Relaxed point defects in CdZn3S4 (P-43m)

Each is one defect in a periodic cell, named by the atoms that it adds and removes. Nearby atoms may have rearranged, and its site needn't be the most stable one. Unless it was free, the lattice is the bulk crystal's, which may come from another functional.

One interstitial N atom (Cd6NS24Zn18, charge -3), relaxed in r2SCAN:
49
Lattice="-5.5112 -5.5112 5.5112 -5.5112 5.5112 5.5112 -5.5112 0 -11.0225" pbc="T T T"
S -7.033 1.397 -6.989
S -9.499 -1.545 -6.914
Cd -5.459 -0.01 -5.597
Cd -10.947 -0.138 -5.495
Zn -8.28 2.645 -5.504
Zn -7.969 -3.039 -5.224
S -9.643 1.43 -4.079
S -9.879 -3.967 -4.017
S -6.997 -1.14 -4.026
Zn -10.993 2.832 -2.813
Zn -11.15 -2.679 -2.674
Zn -2.78 -0.074 -2.742
Zn -8.329 0.095 -2.672
Zn -5.518 2.636 -2.75
S -12.447 1.472 -1.735
S -4.098 -1.54 -1.517
S -9.485 4.129 -1.54
S -15.055 -1.428 -1.445
S -9.661 -1.375 -1.364
S -6.924 1.433 -1.353
S -7.035 -3.954 -1.166
Cd -5.484 -0.119 -0.039
Zn -8.223 2.833 -0.024
Zn -8.34 -2.66 0.136
Cd -11.117 0.099 0.108
N -12.372 1.301 1.344
S -12.461 -1.755 1.439
S -1.47 -1.403 1.37
S -4.095 1.411 1.435
S -9.566 -4.115 1.482
S -6.918 -1.422 1.546
S -9.281 1.478 1.456
S -6.878 4.09 1.483
Zn -11.311 2.473 2.45
Zn -13.528 0.266 2.488
Zn -5.471 -2.751 2.796
Zn -2.801 -0.074 2.752
Zn -8.171 0.064 2.81
Zn -5.484 2.754 2.787
S -6.999 -4.068 4.023
S -9.587 -1.439 4.039
S -6.859 1.446 4.171
Cd -5.513 -5.475 5.472
Zn -8.315 -2.784 5.479
Cd -11.038 0.02 5.471
Zn -8.285 2.78 5.48
S -7.052 -1.453 6.911
S -9.614 1.472 6.912
Zn -8.279 0.05 8.18

One interstitial N atom (Cd6NS24Zn18, charge -1), loosely relaxed in r2SCAN:
49
Lattice="-5.5112 -5.5112 5.5112 -5.5112 5.5112 5.5112 -5.5112 0 -11.0225" pbc="T T T"
Zn -8.257 0.055 -8.247
S -7.015 1.537 -6.898
Zn -8.349 -2.692 -5.567
Cd -5.532 -0.016 -5.603
Zn -8.245 3.019 -5.397
S -9.753 -3.896 -4.135
S -7.013 -1.408 -4.128
S -9.567 1.496 -4.095
S -12.472 -1.343 -4.048
Zn -5.563 -2.749 -2.822
Zn -2.685 -0.083 -2.81
Zn -8.338 -0.015 -2.772
Zn -11.041 2.781 -2.805
Zn -11.11 -2.666 -2.703
Zn -5.287 2.387 -2.6
S -7.099 -3.971 -1.553
S -12.585 1.553 -1.557
S -9.569 4.095 -1.551
S -4.073 -1.454 -1.506
S -9.679 -1.374 -1.401
S -6.975 1.308 -1.408
Zn -8.278 2.768 -0.084
Zn -8.315 -2.713 -0.032
Cd -5.483 -0.082 0.036
Cd -11.283 0.026 -0.048
N -12.979 -1 1.068
S -9.638 1.498 1.335
S -6.915 4.047 1.338
S -9.493 -4.204 1.378
S -7.019 -1.439 1.443
S -1.477 -1.402 1.41
S -4.047 1.441 1.423
S -11.666 -1.215 2.265
Zn -13.936 0.042 2.458
Zn -5.55 -2.76 2.699
Zn -8.385 0.022 2.694
Zn -5.52 2.758 2.694
S -6.961 -4.087 4.023
S -4.131 -1.393 3.998
S -7.001 1.475 3.997
S -9.408 -1.51 4.154
Cd -11.127 -0.027 5.226
Cd -5.527 0.076 5.473
Zn -8.294 2.768 5.481
Zn -8.152 -2.771 5.579
S -9.691 1.449 6.824
Zn -8.383 0.073 8.193
S -9.62 -1.425 9.497
Cd -11.021 -0.003 10.976

One interstitial N atom (Cd6NS24Zn18, charge +1, atomic moments summing to 1.4 μB), loosely relaxed in r2SCAN:
49
Lattice="-5.5112 -5.5112 5.5112 -5.5112 5.5112 5.5112 -5.5112 0 -11.0225" pbc="T T T"
S -6.942 1.42 -7.089
Zn -8.337 2.751 -5.83
Zn -8.277 -2.716 -5.572
Cd -5.606 0.047 -5.491
S -9.596 -4.046 -4.138
S -7 -1.446 -4.086
S -9.506 1.569 -4.141
Zn -11.038 2.814 -2.857
Zn -11.029 -2.719 -2.832
Zn -5.555 -2.739 -2.78
Zn -8.274 0.05 -2.831
Zn -2.769 0.015 -2.761
Zn -5.279 2.548 -2.453
S -12.513 1.519 -1.552
S -9.557 -1.442 -1.518
S -4.108 -1.428 -1.495
S -6.992 -3.972 -1.37
S -7.003 1.427 -1.404
S -9.66 4.088 -1.425
Cd -11.002 0.092 -0.242
Cd -5.521 -0.04 0.02
Zn -8.343 2.757 0.019
Zn -8.301 -2.657 0.055
N -12.547 -1.458 0.521
S -9.608 -4.045 1.437
S -1.473 -1.43 1.363
S -9.675 1.41 1.423
S -4.084 1.455 1.414
S -7.032 4.072 1.413
S -6.991 -1.406 1.485
S -12.41 -1.338 2.085
Zn -2.782 -0.022 2.678
Zn -5.58 2.746 2.674
Zn -5.531 -2.738 2.755
Zn -8.302 0.038 2.755
Zn -14.053 0.286 3.013
S -6.981 -4.043 4.046
S -4.088 -1.412 4.036
S -6.99 1.474 4.034
S -9.53 -1.406 4.157
Cd -11.07 0.015 5.537
Cd -5.486 0.084 5.478
Zn -8.307 2.778 5.452
Zn -8.215 -2.75 5.559
S -6.926 -1.376 6.926
S -9.616 1.501 6.913
Zn -8.297 0.049 8.174
S -9.659 -1.394 9.419
Cd -11.042 -0.004 10.96

One interstitial N atom (Cd6NS24Zn18, charge +3), loosely relaxed in r2SCAN:
49
Lattice="-5.5112 -5.5112 5.5112 -5.5112 5.5112 5.5112 -5.5112 0 -11.0225" pbc="T T T"
S -7.043 -1.514 -9.441
Zn -8.266 0.091 -8.254
S -9.573 -1.393 -6.939
S -6.984 1.452 -6.866
Zn -7.801 -2.317 -5.854
Cd -10.997 0.044 -5.454
S -9.847 -4.344 -5.434
Cd -5.443 0.092 -5.413
Zn -8.242 2.792 -5.401
N -9.799 -4.301 -3.962
S -12.432 -1.427 -4.024
S -6.907 -1.42 -4.012
S -9.534 1.457 -4.03
Zn -2.827 -0.005 -2.803
Zn -13.722 0.055 -2.787
Zn -10.931 2.769 -2.766
Zn -8.242 0.029 -2.72
Zn -11.182 -2.613 -2.516
S -6.97 -4.021 -1.465
S -9.524 -1.48 -1.452
S -4.031 -1.427 -1.375
S -12.384 1.431 -1.428
S -6.956 1.481 -1.414
S -9.607 4.085 -1.375
S -15.035 -1.318 -1.335
Zn -8.213 -2.73 0.048
Cd -10.922 -0.013 0.049
Cd -5.516 0.038 0.024
Zn -8.262 2.756 0.043
S -9.526 -3.98 1.521
S -12.429 -1.405 1.485
S -6.926 -1.412 1.49
S -9.532 1.453 1.488
S -4.045 1.49 1.482
S -6.945 4.094 1.49
Zn -5.473 -2.702 2.718
Zn -5.537 2.7 2.709
Zn -11.005 -2.723 2.835
Zn -8.232 0.025 2.801
Zn -10.955 2.745 2.77
Zn -13.641 -0.149 2.964
S -9.518 -1.433 4.106
S -6.943 1.498 4.145
S -6.833 -4.012 4.191
Cd -6.382 4.643 4.861
Cd -11.053 -0.021 5.464
Zn -8.263 -2.706 5.581
Zn -8.395 2.649 5.62
S -9.654 1.37 7.017

One interstitial N atom (Cd6NS24Zn18, charge -2, atomic moments summing to 0.7 μB), loosely relaxed in r2SCAN:
49
Lattice="-5.5112 -5.5112 5.5112 -5.5112 5.5112 5.5112 -5.5112 0 -11.0225" pbc="T T T"
S -7.016 1.411 -6.975
S -9.493 -1.55 -6.913
Cd -5.463 -0.009 -5.585
Cd -10.943 -0.108 -5.51
Zn -8.269 2.699 -5.52
Zn -8.037 -3.008 -5.277
S -9.608 1.452 -4.084
S -9.856 -3.987 -4.02
S -6.991 -1.208 -4.037
Zn -5.505 2.695 -2.758
Zn -10.985 2.818 -2.801
Zn -11.137 -2.678 -2.683
Zn -2.784 -0.071 -2.75
Zn -8.316 0.075 -2.694
S -12.417 1.434 -1.661
S -4.106 -1.547 -1.526
S -15.069 -1.432 -1.452
S -9.492 4.129 -1.534
S -9.636 -1.388 -1.385
S -6.927 1.451 -1.397
S -7.029 -3.98 -1.17
Cd -5.485 -0.095 -0.056
Zn -8.231 2.82 -0.039
Zn -8.336 -2.661 0.129
Cd -11.101 0.111 0.091
S -12.425 -1.636 1.399
S -1.467 -1.434 1.393
N -12.444 1.365 1.422
S -9.361 1.445 1.416
S -4.081 1.399 1.433
S -9.579 -4.102 1.479
S -6.911 -1.421 1.523
S -6.905 4.058 1.475
Zn -11.273 2.513 2.533
Zn -13.593 0.24 2.563
Zn -5.475 -2.758 2.795
Zn -2.785 -0.069 2.761
Zn -8.184 0.047 2.785
Zn -5.483 2.733 2.771
S -6.996 -4.081 4.026
S -9.575 -1.432 4.043
S -6.883 1.438 4.14
Cd -5.529 -5.498 5.479
Zn -8.302 -2.791 5.484
Cd -11.024 -0.001 5.505
Zn -8.288 2.771 5.476
S -7.03 -1.448 6.911
S -9.591 1.463 6.934
Zn -8.275 0.024 8.201

One interstitial N atom (Cd6NS24Zn18, atomic moments summing to 0.7 μB), loosely relaxed in r2SCAN:
49
Lattice="-5.5112 -5.5112 5.5112 -5.5112 5.5112 5.5112 -5.5112 0 -11.0225" pbc="T T T"
Zn -8.29 0.058 -8.239
S -7.049 1.546 -6.873
Cd -5.565 0.019 -5.563
Zn -8.347 -2.708 -5.521
Zn -8.427 2.866 -5.44
S -9.78 -3.909 -4.118
S -6.985 -1.436 -4.111
S -9.66 1.43 -4.051
Zn -2.689 -0.083 -2.797
Zn -8.272 0.014 -2.811
Zn -11.106 2.745 -2.76
Zn -11.15 -2.67 -2.706
Zn -5.231 2.528 -2.73
S -7.05 -4.065 -1.573
S -4.076 -1.452 -1.492
S -9.572 -1.431 -1.487
S -6.93 1.469 -1.527
S -9.642 4.068 -1.491
S -12.57 1.448 -1.438
Cd -10.87 0.189 -0.152
Zn -8.244 -2.758 -0.065
Zn -8.212 2.841 -0.088
Cd -5.512 0.006 -0.044
Cd -0.059 0.004 -0.031
N -13.306 -1.249 1.293
S -9.456 -4.193 1.351
S -6.978 -1.426 1.389
S -4.063 1.445 1.412
S -9.489 1.553 1.403
S -6.882 4.082 1.354
S -1.492 -1.415 1.457
S -11.748 -1.156 1.841
Zn -14.073 0.07 2.588
Zn -5.545 -2.741 2.703
Zn -8.26 0.024 2.719
Zn -11.052 2.748 2.704
Zn -5.522 2.749 2.692
S -6.979 -4.061 4.012
S -4.112 -1.419 4.024
S -6.97 1.48 4.033
S -4.159 4.089 4.01
S -9.467 -1.464 4.077
Cd -11.04 0.032 5.335
Zn -8.215 -2.764 5.531
Cd -5.559 0.001 5.478
Zn -8.286 2.779 5.494
S -9.637 1.465 6.887
S -7.017 -1.381 6.973
Zn -8.376 0.032 8.238

One interstitial N atom (Cd6NS24Zn18, charge +2, atomic moments summing to 0.7 μB), loosely relaxed in r2SCAN:
49
Lattice="-5.5112 -5.5112 5.5112 -5.5112 5.5112 5.5112 -5.5112 0 -11.0225" pbc="T T T"
S -6.913 1.426 -7.086
Zn -8.316 2.696 -5.778
Zn -8.277 -2.686 -5.615
Cd -5.557 0.011 -5.551
S -9.65 -3.962 -4.185
S -6.968 -1.445 -4.128
S -9.511 1.498 -4.147
Zn -11.091 -2.659 -2.866
Zn -11.037 2.764 -2.904
Zn -5.511 -2.696 -2.794
Zn -8.28 -0.001 -2.83
Zn -2.716 -0.011 -2.779
Zn -8.613 -4.912 -2.451
Zn -5.202 2.347 -2.415
S -9.489 4.097 -1.589
S -9.612 -1.437 -1.496
S -4.071 -1.416 -1.5
S -12.502 1.51 -1.544
S -6.944 -3.895 -1.351
S -6.987 1.359 -1.399
Cd -11.062 0.068 -0.178
Zn -8.289 2.72 0.026
Zn -8.295 -2.607 0.065
Cd -5.479 -0.08 0.058
N -12.659 -1.472 0.784
S -9.563 -4.095 1.385
S -1.463 -1.432 1.377
S -9.683 1.421 1.405
S -4.069 1.476 1.401
S -6.991 4.048 1.399
S -6.996 -1.395 1.503
S -12.634 -1.398 2.309
Zn -2.776 0.001 2.668
Zn -8.311 0.054 2.739
Zn -5.54 2.747 2.697
Zn -5.528 -2.736 2.751
S -6.983 -4.038 4.033
S -4.08 -1.394 4.005
S -6.998 1.482 4.016
S -9.614 -1.424 4.062
Cd -5.51 0.061 5.438
Cd -5.543 5.498 5.44
Zn -8.241 -2.736 5.513
Cd -11.063 0.016 5.526
Zn -8.293 2.776 5.456
S -6.986 -1.345 6.893
S -9.626 1.508 6.901
Zn -8.327 0.068 8.176
S -9.609 -1.406 9.472
